Relaxed crystal structures

KVTeO6 (P3), relaxed in r2SCAN+rVV10:
{"group": "P3", "cell": {"a": 5.1, "c": 5.825}, "sites": [["K", "1a", 0, 0, 0], ["V", "1b", "1/3", "2/3", 0.518], ["Te", "1c", "2/3", "1/3", 0.4789], ["O", "3d", 0.3863, -0.0129, 0.3093], ["O", "3d", 0.0017, 0.6102, 0.6779]]}

GaVO4 (I41md), relaxed in r2SCAN+rVV10:
{"group": "I4_1md", "cell": {"a": 6.37, "c": 5.772}, "sites": [["Ga", "4a", 0, 0, 0.5], ["V", "4a", 0, 0, 0.9908], ["O", "8b", 0, 0.1943, 0.2399], ["O", "8b", 0, 0.1972, 0.771]]}

LiVO2F2 (I41md), relaxed in r2SCAN+rVV10:
{"group": "I4_1md", "cell": {"a": 6.449, "c": 5.986}, "sites": [["Li", "4a", 0, 0, 0.5], ["V", "4a", 0, 0, 0.9544], ["F", "8b", 0, 0.2023, 0.2492], ["O", "8b", 0, 0.1939, 0.7845]]}

AlVO4 (I41md), relaxed in r2SCAN+rVV10:
{"group": "I4_1md", "cell": {"a": 6.275, "c": 5.615}, "sites": [["Al", "4a", 0, 0, 0.5], ["V", "4a", 0, 0, 0.9884], ["O", "8b", 0, 0.1943, 0.2498], ["O", "8b", 0, 0.1978, 0.7608]]}

LiVO2F2 (I41md), relaxed in r2SCAN+rVV10:
{"group": "I4_1md", "cell": {"a": 6.351, "c": 5.8}, "sites": [["Li", "4a", 0, 0, 0.5], ["V", "4a", 0, 0, 0.0028], ["O", "8b", 0, 0.2004, 0.1985], ["F", "8b", 0, 0.1956, 0.7495]]}

NaVO2F2 (I41md), relaxed in r2SCAN+rVV10:
{"group": "I4_1md", "cell": {"a": 6.517, "c": 6.317}, "sites": [["Na", "4a", 0, 0, 0.5], ["V", "4a", 0, 0, 0.0141], ["O", "8b", 0, 0.198, 0.1948], ["F", "8b", 0, 0.1857, 0.7865]]}
